Relaxed structures from a DFT study of Si substituting for Mo at the Σ5 (310)[001] symmetric tilt grain boundary in bcc Mo; one Si atom per 0.31 nm² of boundary, pulled along its normal at 0 K with the lateral lattice held, 52-site bicrystal 5.2 Å across at its narrowest with boundaries 13 Å apart

They can include metastable forms, forms that only their symmetry keeps from distorting, and reference structures, such as a clean host or a free molecule. Many lattices were held, and may come from another functional. Learned potentials proposed many of the starting structures, and made any amorphous part.

A periodic cell (50 Mo and 2 Si atoms), relaxed in RPBE with the lattice held, which leaves a tensile stress of 25.8 GPa along z:
52
Lattice="6.3545 0 0 -1.5886 5.0237 0 0 0 29.4074" pbc="T T T"
Mo 1.553 4.347 0.198
Mo 4.785 4.798 0.152
Mo 4.651 1.545 1.335
Mo 1.429 1.548 1.419
Mo -0.139 3.54 2.428
Mo 3.045 3.557 2.464
Mo -0.142 0.524 3.524
Mo 3.053 0.505 3.519
Mo 1.454 2.516 4.644
Mo 4.629 2.516 4.62
Mo -0.138 4.495 5.699
Mo 3.04 4.505 5.724
Mo -0.135 1.471 6.804
Mo 3.045 1.466 6.775
Mo 1.453 3.462 7.883
Mo 4.628 3.456 7.865
Mo 1.456 0.422 8.95
Mo 4.632 0.429 8.964
Mo 3.044 2.414 10.021
Mo -0.143 2.414 10.055
Mo 1.466 4.432 11.105
Mo 4.629 4.399 11.131
Mo 1.455 1.36 12.224
Mo 4.633 1.415 12.229
Mo 3.016 3.271 13.237
Si -0.085 3.574 13.219
Mo -0.021 0.222 14.871
Mo 3.209 0.692 14.907
Mo 0.105 3.483 16.047
Mo 3.329 3.475 16.129
Mo 4.899 1.485 17.139
Mo 1.716 1.469 17.175
Mo 1.707 4.521 18.23
Mo 4.903 4.501 18.234
Mo 0.133 2.509 19.332
Mo 3.308 2.511 19.354
Mo 1.722 0.521 20.435
Mo 4.9 0.531 20.409
Mo 1.717 3.56 21.485
Mo 4.898 3.555 21.515
Mo 0.135 1.57 22.576
Mo 3.31 1.564 22.593
Mo 0.132 4.597 23.674
Mo 3.308 4.604 23.661
Mo 1.721 2.612 24.731
Mo 4.909 2.613 24.766
Mo 0.136 0.627 25.846
Mo 3.298 0.592 25.812
Mo 0.136 3.611 26.937
Mo 3.316 3.667 26.933
Si 4.839 1.451 27.927
Mo 1.771 1.749 27.946
